Relaxed structures: Si0.875Sn0.125/Si0.1875Ge0.8125 on Si0.25Ge0.75(001)

Each layer is strained to the substrate's lattice, and an alloy is one quasirandom cell.

A superlattice of the two layers (Ge39Si52Sn5), relaxed in r2SCAN:
96
Lattice="7.9139 0 0 0 7.9139 0 0 0 33.4581" pbc="T T T"
Si 3.982 3.953 0.743
Si 7.893 3.989 0.7
Si 7.91 7.871 0.735
Si 3.968 7.909 0.778
Si 1.962 3.988 1.998
Si 5.959 3.963 2.09
Si 1.963 7.871 2.066
Si 5.959 7.895 2.1
Si 1.861 2.004 3.266
Si 6.059 1.973 3.394
Si 1.989 5.893 3.423
Si 5.931 5.927 3.472
Si 0.065 1.996 4.766
Sn 3.901 1.994 4.771
Si 0.029 5.907 4.763
Si 3.933 5.897 4.827
Si 0.145 7.896 6.043
Si 0.035 3.967 6.15
Si 3.805 7.803 6.192
Si 3.939 4.04 6.298
Sn 5.975 0.068 7.495
Si 5.985 3.903 7.502
Si 1.943 3.992 7.606
Si 1.927 7.87 7.597
Si 1.865 1.978 8.88
Si 6.066 2.108 8.978
Si 1.948 5.93 9.023
Sn 5.939 5.831 9.141
Si 0.036 2.012 10.387
Sn 3.938 2.006 10.39
Si 0.142 5.925 10.507
Si 3.799 5.92 10.522
Si 0.027 0.008 11.753
Si 0.059 3.967 11.804
Si 3.9 4.05 11.933
Si 3.927 7.831 11.882
Si 5.973 4.003 13.131
Si 5.973 7.877 13.119
Si 1.937 0.002 13.18
Si 1.938 3.966 13.248
Si 6.044 1.979 14.387
Si 1.864 1.963 14.498
Si 5.964 5.944 14.537
Si 1.948 5.959 14.565
Sn 3.988 1.968 15.894
Si 7.878 1.969 15.864
Si 3.959 5.953 15.877
Si 7.908 5.951 15.903
Ge 7.901 3.955 17.245
Ge 7.873 0.007 17.288
Ge 3.963 4.083 17.356
Ge 3.993 7.793 17.4
Ge 1.948 0.01 18.744
Ge 1.946 3.951 18.724
Ge 5.964 4.011 18.74
Si 5.963 7.865 18.754
Si 1.968 1.988 20.116
Ge 5.942 1.956 20.09
Si 5.979 5.961 20.143
Ge 1.933 5.929 20.157
Ge 0.018 1.983 21.539
Ge 3.935 1.984 21.491
Ge 3.987 5.935 21.492
Ge 7.88 5.935 21.602
Si 0 0.014 22.936
Ge 3.955 0.002 22.917
Ge 3.986 3.958 22.937
Si 7.885 3.945 22.956
Ge 1.952 0 24.324
Ge 5.961 0.01 24.321
Si 5.96 3.949 24.322
Ge 1.953 3.956 24.326
Ge 5.944 2.007 25.73
Ge 5.947 5.907 25.724
Ge 1.971 1.974 25.761
Ge 1.969 5.938 25.755
Ge 3.97 1.977 27.161
Ge 7.901 1.978 27.187
Ge 3.962 5.931 27.163
Ge 7.91 5.931 27.186
Ge 3.989 0.001 28.599
Ge 3.957 3.949 28.591
Ge 0.003 3.954 28.615
Ge 7.883 7.912 28.621
Ge 1.987 0.028 30.019
Ge 1.989 3.922 30.039
Ge 5.928 3.976 30.029
Si 5.928 7.891 30.015
Ge 5.935 1.942 31.405
Si 1.982 1.968 31.439
Ge 1.996 5.938 31.42
Si 5.921 5.966 31.379
Ge 0.018 1.963 32.836
Ge 3.943 1.963 32.837
Ge 4.003 5.943 32.834
Ge 7.872 5.943 32.769
